Relaxed structures from a DFT study of CH3CHCH adsorbed on Si-terminated tetragonal MoSi2(112)

They can include metastable forms and reference structures, such as a clean host or a free molecule. Learned potentials proposed many of the starting structures, and made any amorphous part.

A slab (C3H5Mo24Si60), relaxed in rev-vdW-DF2 with the first 48 atoms held:
92
Lattice="12.8556 0 0 -3.222 9.6417 0 0 0 25" pbc="T T F"
Si 3.178 3.18 6
Si 9.606 3.18 6
Si -0.039 6.394 6
Si 6.389 6.394 6
Si 3.172 9.608 6
Si 9.6 9.608 6
Si 5.609 2.397 6.673
Si 12.036 2.397 6.673
Si 2.392 5.611 6.673
Si 8.82 5.611 6.673
Si -0.825 8.825 6.673
Si 5.603 8.825 6.673
Mo 1.581 1.583 7.321
Mo 8.009 1.583 7.321
Mo 4.793 4.797 7.321
Mo 11.22 4.797 7.321
Mo 1.576 8.011 7.321
Mo 8.004 8.011 7.321
Si 3.982 0.769 7.968
Si 10.41 0.769 7.968
Si 0.765 3.983 7.968
Si 7.193 3.983 7.968
Si 3.977 7.197 7.968
Si 10.404 7.197 7.968
Si 3.196 3.199 8.641
Si 9.624 3.199 8.641
Si -0.02 6.413 8.641
Si 6.407 6.413 8.641
Si 3.191 9.627 8.641
Si 9.619 9.627 8.641
Mo 5.597 2.385 9.289
Mo 12.024 2.385 9.289
Mo 2.38 5.599 9.289
Mo 8.808 5.599 9.289
Mo -0.836 8.813 9.289
Mo 5.591 8.813 9.289
Si 1.57 1.571 9.937
Si 7.997 1.571 9.937
Si 4.781 4.785 9.937
Si 11.209 4.785 9.937
Si 1.564 7.999 9.937
Si 7.992 7.999 9.937
Si 4 0.787 10.609
Si 10.428 0.787 10.609
Si 0.784 4.001 10.609
Si 7.212 4.001 10.609
Si 3.995 7.215 10.609
Si 10.423 7.215 10.609
Mo 3.201 3.184 11.305
Mo 9.621 3.184 11.253
Mo -0.033 6.408 11.252
Mo 6.396 6.408 11.266
Mo 3.185 9.621 11.276
Mo 9.612 9.621 11.269
Si 8.825 5.615 11.842
Si -0.819 8.826 11.838
Si 5.586 2.407 11.924
Si 12.041 2.392 11.855
Si 2.402 5.612 11.856
Si 5.602 8.822 11.856
Si 1.574 1.594 12.718
Si 8.044 1.578 12.651
Si 11.202 4.793 12.716
Si 1.557 8.022 12.682
Si 8.01 8.008 12.719
Si 4.806 4.791 12.758
Mo 7.257 4.02 13.148
Mo 4.024 0.787 13.214
Mo 10.449 0.811 13.181
Mo 0.779 4.033 13.151
Mo 4.011 7.24 13.165
Mo 10.439 7.226 13.172
Si -0.064 6.425 13.837
Si 12.816 0.016 13.866
Si 9.597 3.188 13.852
Si 3.08 3.365 13.905
Si 6.412 6.373 13.86
Si 3.188 9.551 13.865
Si 8.865 5.643 14.32
Si 5.764 8.756 14.341
Si -0.894 8.939 14.3
Si 6.101 2.183 14.436
Si 11.972 2.586 14.352
Si 2.256 5.86 14.351
C 3.714 2.129 15.125
H 2.86 1.773 15.727
C 4.98 2.339 15.959
H 4.977 4.506 16.18
H 5.14 1.44 16.582
C 5.03 3.601 16.808
H 5.961 3.653 17.395
H 4.18 3.633 17.512

A slab (C3H5Mo24Si60), relaxed in rev-vdW-DF2 with the first 48 atoms held:
92
Lattice="12.8556 0 0 -3.222 9.6417 0 0 0 25" pbc="T T F"
Si 3.178 3.18 6
Si 9.606 3.18 6
Si -0.039 6.394 6
Si 6.389 6.394 6
Si 3.172 9.608 6
Si 9.6 9.608 6
Si 5.609 2.397 6.673
Si 12.036 2.397 6.673
Si 2.392 5.611 6.673
Si 8.82 5.611 6.673
Si -0.825 8.825 6.673
Si 5.603 8.825 6.673
Mo 1.581 1.583 7.321
Mo 8.009 1.583 7.321
Mo 4.793 4.797 7.321
Mo 11.22 4.797 7.321
Mo 1.576 8.011 7.321
Mo 8.004 8.011 7.321
Si 3.982 0.769 7.968
Si 10.41 0.769 7.968
Si 0.765 3.983 7.968
Si 7.193 3.983 7.968
Si 3.977 7.197 7.968
Si 10.404 7.197 7.968
Si 3.196 3.199 8.641
Si 9.624 3.199 8.641
Si -0.02 6.413 8.641
Si 6.407 6.413 8.641
Si 3.191 9.627 8.641
Si 9.619 9.627 8.641
Mo 5.597 2.385 9.289
Mo 12.024 2.385 9.289
Mo 2.38 5.599 9.289
Mo 8.808 5.599 9.289
Mo -0.836 8.813 9.289
Mo 5.591 8.813 9.289
Si 1.57 1.571 9.937
Si 7.997 1.571 9.937
Si 4.781 4.785 9.937
Si 11.209 4.785 9.937
Si 1.564 7.999 9.937
Si 7.992 7.999 9.937
Si 4 0.787 10.609
Si 10.428 0.787 10.609
Si 0.784 4.001 10.609
Si 7.212 4.001 10.609
Si 3.995 7.215 10.609
Si 10.423 7.215 10.609
Mo 3.191 3.19 11.261
Mo 9.613 3.196 11.259
Mo -0.029 6.403 11.262
Mo 6.401 6.405 11.262
Mo 3.184 9.617 11.262
Mo 9.62 9.614 11.255
Si 5.609 2.404 11.847
Si 12.042 2.402 11.844
Si 2.389 5.618 11.847
Si 8.816 5.621 11.845
Si -0.829 8.833 11.847
Si 5.609 8.828 11.864
Si 1.589 1.57 12.734
Si 8.028 1.56 12.742
Si 4.806 4.783 12.726
Si 11.226 4.782 12.725
Si 1.585 7.996 12.726
Si 8 8.01 12.763
Mo 10.45 0.799 13.143
Mo 4.027 0.806 13.167
Mo 0.806 4.021 13.173
Mo 7.235 4.024 13.174
Mo -2.413 7.233 13.168
Mo 4.014 7.232 13.165
Si 6.405 6.388 13.85
Si 3.221 3.143 13.857
Si 9.643 3.137 13.859
Si -0.001 6.357 13.86
Si 3.227 9.555 13.858
Si 9.634 9.58 13.857
Si -0.665 2.317 14.306
Si 5.849 2.276 14.312
Si 2.63 5.508 14.313
Si 9.013 5.524 14.313
Si -0.604 8.721 14.315
Si 5.819 8.741 14.486
C 5.724 8.786 16.35
H 10.134 0.864 16.583
H 5.13 8.006 16.849
C 9.55 0.086 17.095
C 9.497 0.182 18.585
H 9.069 1.149 18.897
H 10.512 0.141 19.014
H 5.675 9.016 19.026

A slab (C3H5Mo24Si60), relaxed in rev-vdW-DF2 with the first 48 atoms held:
92
Lattice="12.8556 0 0 -3.222 9.6417 0 0 0 25" pbc="T T F"
Si 3.178 3.18 6
Si 9.606 3.18 6
Si -0.039 6.394 6
Si 6.389 6.394 6
Si 3.172 9.608 6
Si 9.6 9.608 6
Si 5.609 2.397 6.673
Si 12.036 2.397 6.673
Si 2.392 5.611 6.673
Si 8.82 5.611 6.673
Si -0.825 8.825 6.673
Si 5.603 8.825 6.673
Mo 1.581 1.583 7.321
Mo 8.009 1.583 7.321
Mo 4.793 4.797 7.321
Mo 11.22 4.797 7.321
Mo 1.576 8.011 7.321
Mo 8.004 8.011 7.321
Si 3.982 0.769 7.968
Si 10.41 0.769 7.968
Si 0.765 3.983 7.968
Si 7.193 3.983 7.968
Si 3.977 7.197 7.968
Si 10.404 7.197 7.968
Si 3.196 3.199 8.641
Si 9.624 3.199 8.641
Si -0.02 6.413 8.641
Si 6.407 6.413 8.641
Si 3.191 9.627 8.641
Si 9.619 9.627 8.641
Mo 5.597 2.385 9.289
Mo 12.024 2.385 9.289
Mo 2.38 5.599 9.289
Mo 8.808 5.599 9.289
Mo -0.836 8.813 9.289
Mo 5.591 8.813 9.289
Si 1.57 1.571 9.937
Si 7.997 1.571 9.937
Si 4.781 4.785 9.937
Si 11.209 4.785 9.937
Si 1.564 7.999 9.937
Si 7.992 7.999 9.937
Si 4 0.787 10.609
Si 10.428 0.787 10.609
Si 0.784 4.001 10.609
Si 7.212 4.001 10.609
Si 3.995 7.215 10.609
Si 10.423 7.215 10.609
Mo 3.198 3.187 11.255
Mo 9.617 3.189 11.262
Mo -0.032 6.41 11.258
Mo 6.402 6.404 11.261
Mo 3.183 9.617 11.262
Mo 9.612 9.619 11.262
Si 5.604 2.405 11.847
Si 2.398 5.616 11.844
Si 8.82 5.618 11.847
Si -0.828 8.835 11.845
Si 5.6 8.832 11.847
Si 12.042 2.4 11.864
Si 8.019 1.569 12.726
Si 4.801 4.784 12.734
Si 11.239 4.774 12.742
Si 1.582 7.996 12.725
Si 8.017 7.997 12.726
Si 1.577 1.582 12.764
Mo 0.806 4.013 13.143
Mo 4.02 0.805 13.168
Mo 10.448 0.804 13.165
Mo 7.238 4.02 13.167
Mo -2.41 7.238 13.174
Mo 4.018 7.235 13.173
Si 9.617 9.601 13.849
Si 9.66 3.127 13.859
Si 3.212 3.152 13.857
Si -0.001 6.351 13.859
Si 6.432 6.356 13.857
Si 3.21 9.571 13.86
Si 5.83 2.293 14.315
Si 2.547 5.531 14.306
Si 9.06 5.49 14.312
Si -0.63 8.737 14.313
Si 5.842 8.722 14.313
Si -0.603 2.313 14.486
C -0.685 2.359 16.35
H 0.535 4.058 16.573
H 11.569 1.589 16.853
C -0.058 3.289 17.09
C -0.092 3.385 18.58
H -0.496 4.36 18.898
H -0.703 2.59 19.028
H 0.927 3.324 18.998

A slab (C3H5Mo24Si60), relaxed in rev-vdW-DF2 with the first 48 atoms held:
92
Lattice="12.8556 0 0 -3.222 9.6417 0 0 0 25" pbc="T T F"
Si 3.178 3.18 6
Si 9.606 3.18 6
Si -0.039 6.394 6
Si 6.389 6.394 6
Si 3.172 9.608 6
Si 9.6 9.608 6
Si 5.609 2.397 6.673
Si 12.036 2.397 6.673
Si 2.392 5.611 6.673
Si 8.82 5.611 6.673
Si -0.825 8.825 6.673
Si 5.603 8.825 6.673
Mo 1.581 1.583 7.321
Mo 8.009 1.583 7.321
Mo 4.793 4.797 7.321
Mo 11.22 4.797 7.321
Mo 1.576 8.011 7.321
Mo 8.004 8.011 7.321
Si 3.982 0.769 7.968
Si 10.41 0.769 7.968
Si 0.765 3.983 7.968
Si 7.193 3.983 7.968
Si 3.977 7.197 7.968
Si 10.404 7.197 7.968
Si 3.196 3.199 8.641
Si 9.624 3.199 8.641
Si -0.02 6.413 8.641
Si 6.407 6.413 8.641
Si 3.191 9.627 8.641
Si 9.619 9.627 8.641
Mo 5.597 2.385 9.289
Mo 12.024 2.385 9.289
Mo 2.38 5.599 9.289
Mo 8.808 5.599 9.289
Mo -0.836 8.813 9.289
Mo 5.591 8.813 9.289
Si 1.57 1.571 9.937
Si 7.997 1.571 9.937
Si 4.781 4.785 9.937
Si 11.209 4.785 9.937
Si 1.564 7.999 9.937
Si 7.992 7.999 9.937
Si 4 0.787 10.609
Si 10.428 0.787 10.609
Si 0.784 4.001 10.609
Si 7.212 4.001 10.609
Si 3.995 7.215 10.609
Si 10.423 7.215 10.609
Mo 3.189 3.191 11.26
Mo 9.616 3.19 11.262
Mo -0.027 6.403 11.26
Mo 6.409 6.401 11.254
Mo 3.18 9.624 11.258
Mo 9.614 9.618 11.261
Si 5.604 2.408 11.845
Si 12.033 2.404 11.847
Si 8.816 5.619 11.848
Si -0.824 8.831 11.847
Si 5.609 8.83 11.844
Si 2.399 5.613 11.862
Si 1.594 1.568 12.725
Si 8.014 1.569 12.725
Si 11.23 4.782 12.728
Si 1.595 7.988 12.742
Si 8.011 7.999 12.735
Si 4.786 4.796 12.77
Mo 4.016 7.227 13.144
Mo 4.024 0.81 13.174
Mo 10.45 0.807 13.174
Mo 0.805 4.019 13.166
Mo 7.23 4.019 13.168
Mo -2.406 7.234 13.167
Si 3.195 3.172 13.846
Si 9.642 3.144 13.861
Si 0.018 6.346 13.853
Si 6.425 6.37 13.855
Si 3.209 9.566 13.859
Si 9.643 9.57 13.857
Si -0.582 2.295 14.313
Si 5.801 2.312 14.314
Si 9.036 5.511 14.317
Si -0.586 8.706 14.314
Si 5.748 8.752 14.308
Si 2.599 5.526 14.486
C 2.569 5.585 16.357
H 0.737 4.583 16.627
H 3.413 6.091 16.845
C 1.583 5.082 17.12
C 1.528 5.135 18.612
H 0.619 5.661 18.95
H 1.47 4.118 19.034
H 2.405 5.642 19.037

A slab (C3H5Mo24Si60), relaxed in rev-vdW-DF2 with the first 48 atoms held:
92
Lattice="12.8556 0 0 -3.222 9.6417 0 0 0 25" pbc="T T F"
Si 3.178 3.18 6
Si 9.606 3.18 6
Si -0.039 6.394 6
Si 6.389 6.394 6
Si 3.172 9.608 6
Si 9.6 9.608 6
Si 5.609 2.397 6.673
Si 12.036 2.397 6.673
Si 2.392 5.611 6.673
Si 8.82 5.611 6.673
Si -0.825 8.825 6.673
Si 5.603 8.825 6.673
Mo 1.581 1.583 7.321
Mo 8.009 1.583 7.321
Mo 4.793 4.797 7.321
Mo 11.22 4.797 7.321
Mo 1.576 8.011 7.321
Mo 8.004 8.011 7.321
Si 3.982 0.769 7.968
Si 10.41 0.769 7.968
Si 0.765 3.983 7.968
Si 7.193 3.983 7.968
Si 3.977 7.197 7.968
Si 10.404 7.197 7.968
Si 3.196 3.199 8.641
Si 9.624 3.199 8.641
Si -0.02 6.413 8.641
Si 6.407 6.413 8.641
Si 3.191 9.627 8.641
Si 9.619 9.627 8.641
Mo 5.597 2.385 9.289
Mo 12.024 2.385 9.289
Mo 2.38 5.599 9.289
Mo 8.808 5.599 9.289
Mo -0.836 8.813 9.289
Mo 5.591 8.813 9.289
Si 1.57 1.571 9.937
Si 7.997 1.571 9.937
Si 4.781 4.785 9.937
Si 11.209 4.785 9.937
Si 1.564 7.999 9.937
Si 7.992 7.999 9.937
Si 4 0.787 10.609
Si 10.428 0.787 10.609
Si 0.784 4.001 10.609
Si 7.212 4.001 10.609
Si 3.995 7.215 10.609
Si 10.423 7.215 10.609
Mo 9.616 9.632 11.237
Mo 3.203 3.209 11.316
Mo 9.619 3.177 11.264
Mo -0.032 6.404 11.27
Mo 6.407 6.428 11.307
Mo 3.182 9.614 11.28
Si 5.616 2.387 11.887
Si 12.037 2.385 11.858
Si 8.871 5.545 11.851
Si 2.392 5.596 11.851
Si -0.839 8.819 11.866
Si 5.538 8.871 11.862
Si 4.804 4.822 12.491
Si 8.079 8.1 12.491
Si 1.555 1.58 12.733
Si 1.549 8.035 12.704
Si 8.017 1.551 12.797
Si 11.186 4.794 12.764
Mo 3.996 0.788 13.137
Mo 7.206 4.012 13.137
Mo 10.453 0.776 13.171
Mo 0.815 4.01 13.189
Mo 3.989 7.193 13.192
Mo 10.4 7.25 13.161
Si 12.793 0.015 13.857
Si 9.505 3.2 13.909
Si -0.174 6.447 13.872
Si 3.185 9.579 13.905
Si 3.137 3.112 13.954
Si 8.161 6.212 14.089
Si 6.206 8.152 14.115
Si 11.888 2.634 14.318
Si 2.128 5.94 14.278
Si -0.934 9.074 14.344
Si 5.699 2.382 14.374
Si 5.684 5.641 14.534
C 4.445 3.374 15.446
C 4.934 4.692 16.056
H 3.974 2.721 16.209
H 4.079 5.301 16.404
H 6.807 3.913 16.85
C 5.913 4.451 17.207
H 6.244 5.396 17.664
H 5.447 3.839 17.997
